Relaxed structures from a DFT study of the (411) twin boundary in C11b MoSi2

They can include metastable forms and reference structures, such as a clean host or a free molecule. Learned potentials proposed many of the starting structures, and made any amorphous part.

One form of the boundary (32 Mo and 64 Si atoms), relaxed in r2SCAN:
96
Lattice="8.4484 0 0 -1.7973 6.1383 0 0 0 25.2816" pbc="T T T"
Si 0.015 3.747 0.135
Mo 6.042 4.69 0.419
Si 3.617 5.668 0.656
Si 3.034 0.471 0.899
Mo 0.609 1.448 1.136
Si 6.636 2.392 1.42
Si 4.244 3.33 1.685
Mo 1.824 4.278 1.958
Si -0.608 5.246 2.199
Si 7.244 0.045 2.408
Mo 4.834 1.031 2.677
Si 2.419 1.988 2.988
Si 0.03 2.917 3.282
Mo 6.049 3.852 3.524
Si 3.627 4.828 3.739
Si 1.217 5.768 3.938
Mo 0.601 0.576 4.146
Si 6.629 1.532 4.417
Si 4.274 2.594 4.964
Mo 1.833 3.498 5.101
Si -0.6 4.346 5.363
Si 5.457 5.363 5.465
Mo 4.815 0.207 5.649
Si 2.361 1.137 5.791
Si 6.784 0.92 7.098
Si 0.322 2.463 7.098
Mo 6.002 3.225 7.098
Si 3.577 4.205 7.098
Si 1.253 5.207 7.098
Mo -1.207 6.024 7.098
Si 2.361 1.137 8.405
Mo 4.815 0.207 8.547
Si 5.457 5.363 8.731
Si -0.6 4.346 8.833
Mo 1.833 3.498 9.096
Si 4.274 2.594 9.232
Si 6.629 1.532 9.779
Mo 0.601 0.576 10.05
Si 1.217 5.768 10.258
Si 3.627 4.828 10.457
Mo 6.049 3.852 10.672
Si 0.03 2.917 10.914
Si 2.419 1.988 11.208
Mo 4.834 1.031 11.52
Si 7.244 0.045 11.789
Si -0.608 5.246 11.997
Mo 1.824 4.278 12.238
Si 4.244 3.33 12.511
Si 6.636 2.392 12.776
Mo 0.609 1.448 13.06
Si 3.034 0.471 13.297
Si 3.617 5.668 13.54
Mo 6.042 4.69 13.777
Si 0.015 3.747 14.061
Si 2.407 2.808 14.326
Mo 4.827 1.86 14.599
Si 7.259 0.892 14.84
Si -0.593 6.093 15.048
Mo 1.817 5.107 15.317
Si 4.232 4.15 15.629
Si 6.621 3.221 15.923
Mo 0.602 2.286 16.165
Si 3.024 1.31 16.379
Si 5.434 0.371 16.579
Mo 6.05 5.562 16.787
Si 0.022 4.606 17.058
Si 2.377 3.544 17.605
Mo 4.818 2.64 17.741
Si 7.251 1.793 18.004
Si 1.194 0.775 18.106
Mo 1.836 5.932 18.29
Si 4.29 5.002 18.432
Mo 7.858 0.114 19.739
Si 5.398 0.931 19.739
Si 3.074 1.933 19.739
Mo 0.649 2.914 19.739
Si 6.329 3.675 19.739
Si -0.133 5.218 19.739
Si 4.29 5.002 21.046
Mo 1.836 5.932 21.188
Si 1.194 0.775 21.371
Si 7.251 1.793 21.474
Mo 4.818 2.64 21.736
Si 2.377 3.544 21.873
Si 0.022 4.606 22.42
Mo 6.05 5.562 22.691
Si 5.434 0.371 22.898
Si 3.024 1.31 23.098
Mo 0.602 2.286 23.313
Si 6.621 3.221 23.555
Si 4.232 4.15 23.849
Mo 1.817 5.107 24.16
Si -0.593 6.093 24.429
Si 7.259 0.892 24.638
Mo 4.827 1.86 24.879
Si 2.407 2.808 25.152

One form of the boundary (32 Mo and 64 Si atoms), relaxed in r2SCAN:
96
Lattice="8.4484 0 0 -1.7973 6.1383 0 0 0 25.2113" pbc="T T T"
Si 0.502 5.776 0.139
Si -0.07 0.575 0.385
Mo 5.947 1.535 0.632
Si 3.504 2.506 0.898
Si 1.125 3.446 1.161
Mo 7.159 4.396 1.419
Si 4.742 5.367 1.651
Si 4.123 0.159 1.921
Mo 1.725 1.128 2.186
Si 7.769 2.068 2.454
Si 5.37 2.989 2.659
Mo 2.917 3.996 2.956
Si 0.486 4.955 3.295
Si 6.605 5.913 3.517
Mo 5.936 0.703 3.679
Si 3.505 1.692 3.993
Si 1.116 2.646 4.334
Mo 7.144 3.521 4.473
Si 4.799 4.531 4.508
Si 2.266 5.532 4.981
Mo 1.697 0.382 5.322
Si 7.719 1.151 5.541
Si 5.27 2.221 5.695
Mo 3.046 3.347 5.959
Si 4.341 5.218 6.739
Si 6.827 4.089 6.829
Mo 0.642 2.878 7.073
Si 2.878 1.318 7.306
Si 5.484 1.077 7.758
Mo 7.967 0.133 7.871
Si 0.183 5.267 7.935
Si 2.463 4.29 8.352
Mo 4.937 3.385 8.59
Si 7.333 2.436 8.859
Si 1.28 1.476 9.165
Mo 3.726 0.478 9.448
Si 4.342 5.667 9.683
Si 6.752 4.738 9.876
Mo 0.713 3.767 10.152
Si 3.138 2.821 10.391
Si 5.528 1.885 10.678
Mo 7.939 0.908 10.93
Si 0.11 6.077 11.199
Si 2.506 5.127 11.467
Mo 4.939 4.176 11.692
Si 7.358 3.224 11.977
Si 1.292 2.292 12.205
Mo 3.719 1.32 12.471
Si 6.149 0.362 12.745
Si 6.721 5.564 12.991
Mo 0.704 4.603 13.238
Si 3.147 3.633 13.503
Si 5.526 2.693 13.767
Mo -0.508 1.742 14.025
Si 1.909 0.771 14.257
Si 2.528 5.98 14.526
Mo 4.926 5.01 14.791
Si -1.118 4.07 15.059
Si 1.281 3.149 15.265
Mo 3.734 2.143 15.562
Si 6.165 1.183 15.901
Si 0.046 0.226 16.123
Mo 0.715 5.435 16.285
Si 3.146 4.446 16.599
Si 5.535 3.493 16.94
Si 1.852 1.608 17.114
Mo -0.493 2.617 17.079
Si 4.385 0.606 17.587
Mo 4.954 5.756 17.928
Si -1.068 4.988 18.147
Si 1.381 3.917 18.301
Mo 3.605 2.792 18.564
Si 2.31 0.92 19.344
Si -0.176 2.049 19.435
Mo 6.009 3.261 19.679
Si 3.773 4.821 19.912
Si 1.167 5.061 20.364
Si 6.468 0.872 20.541
Mo -1.316 6.006 20.476
Si 4.188 1.848 20.958
Mo 1.714 2.753 21.196
Si -0.682 3.702 21.464
Si 5.371 4.663 21.77
Mo 2.925 5.66 22.054
Si 2.31 0.471 22.288
Si -0.101 1.401 22.482
Mo 5.938 2.372 22.757
Si 3.513 3.317 22.996
Si 1.123 4.253 23.284
Mo -1.288 5.23 23.536
Si 6.541 0.062 23.804
Si 4.145 1.012 24.073
Mo 1.712 1.962 24.298
Si -0.707 2.914 24.583
Si 5.359 3.846 24.811
Mo 2.932 4.818 25.077

One form of the boundary (32 Mo and 64 Si atoms), relaxed in r2SCAN:
96
Lattice="8.4484 0 0 -1.7973 6.1383 0 0 0 25.1951" pbc="T T T"
Si 0.51 5.778 0.143
Si -0.062 0.573 0.391
Mo 5.957 1.527 0.651
Si 3.51 2.502 0.898
Si 1.132 3.442 1.158
Mo -1.285 4.393 1.432
Si 4.748 5.366 1.664
Si 4.134 0.162 1.934
Mo 1.734 1.129 2.2
Si 7.778 2.065 2.466
Si 5.389 2.96 2.64
Mo 2.923 3.996 2.961
Si 0.464 4.952 3.26
Si 6.615 5.917 3.53
Mo 5.942 0.68 3.759
Si 3.523 1.708 4.037
Si 1.154 2.677 4.348
Mo 7.162 3.517 4.487
Si 4.838 4.434 4.457
Si 2.147 5.481 4.947
Mo 1.698 0.414 5.332
Si 7.791 1.221 5.532
Si 5.281 2.321 5.818
Mo 3.085 3.421 5.981
Si 4.193 5.762 6.26
Si 6.807 4.119 6.852
Mo 0.645 2.912 7.079
Si 2.871 1.384 7.327
Mo 7.936 0.143 7.86
Si 5.496 1.072 7.909
Si 0.19 5.306 7.914
Si 2.493 4.33 8.335
Mo 4.943 3.36 8.591
Si 7.347 2.461 8.86
Si 1.252 1.469 9.151
Mo 3.699 0.476 9.461
Si 4.344 5.635 9.67
Si 6.745 4.745 9.856
Mo 0.715 3.773 10.155
Si 3.123 2.827 10.39
Si 5.52 1.891 10.665
Mo 7.928 0.909 10.938
Si 0.093 6.078 11.198
Si 2.503 5.133 11.465
Mo 4.934 4.179 11.697
Si 7.352 3.227 11.967
Si 1.284 2.295 12.194
Mo 3.711 1.321 12.477
Si 6.141 0.36 12.74
Si 6.713 5.565 12.989
Mo 0.694 4.611 13.248
Si 3.141 3.636 13.495
Si 5.519 2.696 13.755
Mo 7.936 1.745 14.03
Si 1.903 0.772 14.262
Si 2.517 5.976 14.531
Mo 4.917 5.009 14.797
Si -1.127 4.074 15.063
Si 1.262 3.178 15.238
Mo 3.728 2.143 15.558
Si 6.187 1.186 15.858
Si 0.036 0.221 16.128
Mo 0.709 5.459 16.357
Si 3.128 4.431 16.635
Si 5.497 3.461 16.945
Si 1.813 1.704 17.055
Mo -0.511 2.621 17.084
Si 4.504 0.657 17.545
Mo 4.953 5.725 17.929
Si -1.14 4.917 18.129
Si 1.37 3.817 18.415
Mo 3.566 2.717 18.579
Si 2.458 0.376 18.857
Si -0.156 2.019 19.45
Mo 6.006 3.226 19.677
Si 3.78 4.754 19.925
Si 6.461 0.833 20.511
Si 1.155 5.067 20.507
Mo -1.285 5.995 20.457
Si 4.158 1.808 20.933
Mo 1.708 2.778 21.189
Si -0.696 3.678 21.457
Si 5.399 4.669 21.748
Mo 2.952 5.662 22.058
Si 2.307 0.504 22.268
Si -0.094 1.393 22.453
Mo 5.936 2.365 22.753
Si 3.528 3.311 22.987
Si 1.131 4.247 23.263
Mo -1.277 5.229 23.536
Si 6.558 0.061 23.796
Si 4.148 1.005 24.062
Mo 1.717 1.96 24.294
Si -0.701 2.911 24.564
Si 5.367 3.844 24.792
Mo 2.94 4.817 25.075

One form of the boundary (64 Mo and 128 Si atoms), relaxed in r2SCAN:
192
Lattice="8.4484 0 0 -3.5947 12.2766 0 0 0 25.1893" pbc="T T T"
Si 0.092 6.389 0.022
Mo 7.906 1.195 0.253
Mo 6.107 7.337 0.302
Si 5.483 2.165 0.508
Si 3.684 8.312 0.542
Si 3.099 3.11 0.758
Si 1.298 9.239 0.764
Mo -1.117 10.197 1.045
Mo 0.678 4.063 1.052
Si 6.705 5.022 1.292
Si 4.896 11.139 1.261
Si 4.297 5.975 1.55
Si 2.505 12.077 1.517
Mo 3.681 0.782 1.773
Mo 1.875 6.927 1.832
Si 1.257 1.764 2.053
Si -0.526 7.904 2.092
Si 7.314 2.706 2.315
Si 5.521 8.841 2.361
Mo 4.906 3.659 2.575
Mo 3.106 9.778 2.58
Si 2.457 4.612 2.846
Si 0.707 10.752 2.856
Si -1.72 11.679 3.042
Si 0.088 5.547 3.14
Mo 7.908 0.365 3.269
Mo 6.123 6.508 3.34
Si 5.493 1.32 3.502
Si 3.644 7.498 3.647
Si 3.05 2.278 3.783
Si 1.269 8.454 3.909
Mo 0.673 3.229 4.121
Mo -1.126 9.405 4.17
Si 6.72 4.206 4.411
Si 4.839 10.351 4.385
Si 4.295 5.188 4.594
Mo 3.724 0.021 4.827
Si 2.625 11.404 4.886
Si 1.202 0.963 4.975
Mo 1.901 6.136 4.954
Si -0.536 6.993 5.094
Si 7.074 1.437 5.368
Mo 4.785 2.689 5.499
Si 5.374 7.455 5.46
Si 2.546 3.885 5.744
Mo 3.051 8.966 5.695
Si 0.786 10.132 5.853
Si -1.701 11.29 5.942
Mo 7.247 3.436 6.792
Mo 5.448 9.508 6.807
Si 5.004 4.562 6.883
Si 1.019 2.373 7.008
Si -0.769 8.394 6.989
Si 3.507 1.144 7.157
Si 1.712 7.348 7.208
Si 0.785 5.004 7.286
Mo 5.95 0.495 7.399
Mo 4.153 6.644 7.491
Si 4.73 11.774 7.728
Si -1.615 5.697 7.773
Mo 3.008 3.651 8.194
Si -1.211 10.766 8.209
Mo 1.142 9.754 8.259
Si 5.39 2.669 8.473
Si 3.549 8.94 8.472
Si 7.777 1.85 8.738
Si 5.969 7.923 8.783
Mo 1.737 0.832 9
Mo -0.03 6.976 9.096
Si 2.353 5.967 9.235
Si 0.613 12.15 9.204
Si 2.94 11.213 9.429
Si 4.788 5.105 9.524
Mo 7.153 4.106 9.839
Mo 5.374 10.257 9.782
Si 1.16 3.186 9.981
Si -0.621 9.237 10.068
Si 3.558 2.202 10.249
Si 1.786 8.324 10.291
Mo 5.977 1.229 10.542
Mo 4.182 7.393 10.562
Si -0.069 0.288 10.791
Si -1.85 6.412 10.838
Si 0.544 5.455 11.048
Si -1.247 11.634 11.061
Mo 2.975 4.517 11.308
Mo 1.169 10.657 11.306
Si 5.399 3.565 11.555
Si 3.583 9.705 11.576
Si -0.669 2.629 11.824
Si -2.483 8.757 11.838
Mo 1.754 1.664 12.066
Mo -0.042 7.79 12.113
Si 4.184 0.711 12.322
Si 2.384 6.819 12.348
Si 4.762 5.888 12.617
Si 2.971 12.039 12.582
Mo -3.053 11.081 12.848
Mo -1.253 4.939 12.897
Si 1.17 3.965 13.137
Si -0.629 10.111 13.102
Si 3.555 3.037 13.358
Si 1.755 9.167 13.353
Mo 5.971 2.08 13.64
Mo 4.175 8.214 13.646
Si -0.042 1.138 13.856
Si -1.852 7.255 13.886
Si 2.349 0.2 14.112
Si 0.557 6.302 14.145
Mo 2.979 5.35 14.427
Mo 1.173 11.494 14.368
Si 3.597 10.513 14.647
Si 5.38 4.373 14.687
Si -2.46 9.571 14.909
Si -0.667 3.435 14.956
Mo 1.748 2.499 15.175
Mo -0.053 8.617 15.169
Si 2.396 7.664 15.44
Si 4.147 1.525 15.451
Si 6.574 0.598 15.636
Si 4.766 6.73 15.735
Mo -1.269 5.769 15.934
Mo -3.054 11.911 15.864
Si -0.64 10.956 16.097
Si 1.21 4.778 16.242
Si 1.804 9.999 16.377
Si 3.584 3.822 16.503
Mo 4.18 9.048 16.716
Mo 5.979 2.871 16.764
Si 0.014 1.926 16.979
Si -1.867 8.07 17.006
Si 0.558 7.088 17.189
Mo 1.13 12.256 17.421
Si 2.228 0.873 17.48
Mo 2.952 6.141 17.549
Si 3.652 11.314 17.569
Si 5.389 5.284 17.689
Si -2.22 10.839 17.962
Si -0.52 4.822 18.054
Mo 0.069 9.587 18.093
Mo 1.803 3.31 18.289
Si 2.308 8.391 18.338
Si 4.068 2.145 18.447
Si 6.554 0.987 18.537
Mo -0.594 2.769 19.401
Mo -2.394 8.84 19.387
Si -0.151 7.715 19.477
Si 5.623 3.883 19.584
Si 3.834 9.904 19.603
Si 3.142 4.928 19.803
Si 1.347 11.132 19.751
Si 4.069 7.273 19.881
Mo -1.097 11.782 19.994
Mo 0.701 5.632 20.086
Si 0.124 0.503 20.323
Si 6.469 6.58 20.368
Si 6.064 1.511 20.804
Mo 1.846 8.626 20.789
Mo 3.712 2.523 20.853
Si 1.305 3.336 21.067
Si -0.536 9.608 21.068
Si -2.923 10.427 21.333
Si -1.116 4.353 21.377
Mo 3.117 11.445 21.594
Mo 4.883 5.3 21.691
Si 4.24 0.127 21.799
Si 2.501 6.309 21.829
Si 1.914 1.064 22.023
Si 0.066 7.172 22.118
Mo -0.52 2.02 22.377
Mo -2.299 8.171 22.434
Si 3.694 9.09 22.576
Si 5.475 3.039 22.663
Si 1.296 10.074 22.843
Si 3.068 3.953 22.886
Mo -1.123 11.048 23.137
Mo 0.671 4.883 23.157
Si 6.703 5.865 23.433
Si 4.923 11.989 23.385
Si 4.31 6.822 23.642
Si 6.1 0.642 23.655
Mo 3.685 1.62 23.9
Mo 1.879 7.76 23.903
Si -0.545 8.712 24.149
Si 1.271 2.572 24.171
Si 7.337 3.52 24.432
Si 5.523 9.647 24.418
Mo 4.896 4.487 24.708
Mo 3.1 10.613 24.661
Si 2.469 5.457 24.943
Si 0.669 11.566 24.917
Si 1.883 0.237 25.176

The cleaved cell (32 Mo and 64 Si atoms, net moment 1.1 μB), relaxed in r2SCAN with forces of up to 0.25 eV/Å left:
96
Lattice="8.4484 0 0 -1.7973 6.1383 0 0 0 38.1951" pbc="T T F"
Si 6.804 3.987 6.764
Mo 0.69 3 7.022
Si 3.086 2.087 7.171
Si 5.557 1.104 7.431
Mo 7.919 0.109 7.753
Si 0.094 5.257 7.974
Si 2.47 4.297 8.227
Mo 4.917 3.348 8.474
Si 7.342 2.428 8.648
Si 1.285 1.448 8.868
Mo 3.701 0.483 9.188
Si 4.324 5.676 9.366
Si 6.716 4.753 9.698
Mo 0.69 3.777 10.018
Si 3.107 2.813 10.216
Si 5.521 1.884 10.439
Mo 7.935 0.928 10.76
Si 0.099 6.104 10.983
Si 2.502 5.159 11.237
Mo 4.914 4.199 11.523
Si 7.334 3.235 11.772
Si 1.279 2.291 12.019
Mo 3.709 1.329 12.281
Si 6.135 0.37 12.53
Si 6.708 5.571 12.786
Mo 0.689 4.622 13.066
Si 3.13 3.652 13.292
Si 5.513 2.707 13.549
Mo 7.928 1.753 13.842
Si 1.896 0.779 14.064
Si 2.515 5.981 14.328
Mo 4.914 5.018 14.616
Si -1.131 4.083 14.86
Si 1.263 3.188 15.041
Mo 3.723 2.15 15.359
Si 6.18 1.198 15.656
Si 0.034 0.232 15.928
Mo 0.707 5.465 16.164
Si 3.126 4.44 16.44
Si 5.495 3.469 16.742
Si 1.81 1.71 16.858
Mo -0.515 2.63 16.889
Si 4.493 0.659 17.338
Mo 4.95 5.755 17.739
Si -1.144 4.926 17.926
Si 1.372 3.823 18.215
Mo 3.567 2.716 18.379
Si 2.455 0.38 18.667
Si -0.154 2.008 19.249
Mo 6.01 3.206 19.459
Si 3.781 4.757 19.727
Si 6.478 0.824 20.349
Si 1.155 5.056 20.312
Mo -1.287 5.98 20.256
Si 4.15 1.797 20.741
Mo 1.711 2.763 20.985
Si -0.692 3.663 21.26
Si 5.4 4.646 21.554
Mo 2.956 5.646 21.856
Si 2.311 0.487 22.074
Si -0.089 1.378 22.267
Mo 5.941 2.341 22.539
Si 3.533 3.294 22.796
Si 1.129 4.233 23.073
Mo -1.279 5.209 23.329
Si 6.564 0.04 23.613
Si 4.148 0.987 23.873
Mo 1.719 1.939 24.08
Si -0.694 2.89 24.375
Si 5.363 3.826 24.604
Mo 2.942 4.798 24.852
Si 0.518 5.755 25.143
Si -0.065 0.559 25.405
Mo 5.959 1.52 25.638
Si 3.52 2.477 25.905
Si 1.137 3.422 26.171
Mo -1.283 4.379 26.407
Si 4.754 5.336 26.675
Si 4.126 0.151 26.936
Mo 1.729 1.108 27.153
Si 7.787 2.063 27.479
Si 5.36 2.981 27.68
Mo 2.947 3.982 27.903
Si 0.492 4.903 28.238
Si 6.592 5.881 28.54
Mo 5.939 0.671 28.702
Si 3.508 1.693 29.099
Mo 7.137 3.476 29.414
Si 1.174 2.678 29.456
Si 4.794 4.47 29.622
Si 2.243 5.451 29.884
Mo 1.727 0.302 30.145
Si 7.797 1.249 30.5
Si 5.348 2.242 30.767
Mo 3.088 3.374 30.962
Si 4.087 6.054 31.431

The cleaved cell (32 Mo and 64 Si atoms), relaxed in r2SCAN:
96
Lattice="8.4484 0 0 -1.7973 6.1383 0 0 0 38.1951" pbc="T T F"
Si 6.795 4.005 6.537
Mo 0.623 3.04 6.749
Si 5.59 1.118 7.249
Mo 7.909 0.127 7.486
Si 0.1 5.296 7.711
Si 2.462 4.314 7.909
Mo 4.936 3.371 8.212
Si 7.357 2.448 8.393
Si 1.3 1.481 8.586
Mo 3.709 0.491 8.946
Si 4.317 5.68 9.106
Si 6.713 4.753 9.416
Mo 0.69 3.803 9.751
Si 3.099 2.816 9.882
Si 5.519 1.892 10.176
Mo 7.944 0.939 10.487
Si 0.098 6.123 10.704
Si 2.506 5.175 10.936
Mo 4.919 4.213 11.247
Si 7.337 3.254 11.492
Si 1.291 2.311 11.729
Mo 3.71 1.347 12.012
Si 6.133 0.384 12.252
Si 6.711 5.585 12.506
Mo 0.691 4.637 12.793
Si 3.129 3.668 13.004
Si 5.513 2.722 13.267
Mo 7.927 1.768 13.564
Si 1.894 0.797 13.779
Si 2.515 5.996 14.043
Mo 4.914 5.033 14.343
Si -1.131 4.099 14.575
Si 1.265 3.203 14.758
Mo 3.723 2.167 15.082
Si 6.178 1.216 15.371
Si 0.033 0.249 15.646
Mo 0.705 5.48 15.887
Si 3.125 4.456 16.159
Si 5.494 3.484 16.459
Si 1.807 1.725 16.575
Mo -0.516 2.647 16.611
Si 4.486 0.672 17.048
Mo 4.947 5.782 17.465
Si -1.148 4.942 17.642
Si 1.371 3.839 17.929
Mo 3.565 2.727 18.1
Si 2.45 0.394 18.386
Si -0.153 2.02 18.968
Mo 6.009 3.213 19.172
Si 3.777 4.766 19.447
Si 1.15 5.066 20.028
Mo -1.293 5.989 19.973
Si 6.477 0.834 20.073
Si 4.142 1.805 20.459
Mo 1.705 2.773 20.707
Si -0.698 3.673 20.978
Si 5.394 4.652 21.274
Mo 2.948 5.654 21.574
Si 2.302 0.495 21.793
Si -0.095 1.387 21.986
Mo 5.934 2.348 22.255
Si 3.524 3.302 22.515
Si 1.12 4.241 22.791
Mo -1.288 5.218 23.046
Si 6.555 0.048 23.33
Si 4.139 0.994 23.589
Mo 1.709 1.948 23.803
Si -0.705 2.9 24.097
Si 5.357 3.834 24.324
Mo 2.931 4.806 24.571
Si 0.503 5.765 24.865
Si -0.074 0.564 25.124
Mo 5.948 1.522 25.354
Si 3.509 2.485 25.618
Si 1.123 3.432 25.896
Mo 7.155 4.387 26.122
Si 4.744 5.344 26.395
Si 4.12 0.151 26.642
Mo 1.715 1.117 26.888
Si 7.767 2.058 27.202
Si 5.363 2.995 27.385
Mo 2.934 3.982 27.623
Si 0.473 4.929 27.989
Si 6.589 5.876 28.288
Mo 5.923 0.668 28.43
Si 3.51 1.691 28.725
Si 1.152 2.684 29.143
Mo 7.123 3.475 29.128
Si 4.767 4.479 29.342
Si 2.223 5.447 29.632
Mo 1.804 0.388 29.96
Si 7.735 1.231 30.266
Si 5.352 2.306 30.406
Mo 3.074 3.269 30.656
Si 4.032 6.015 31.2
Si 3.553 1.019 31.658
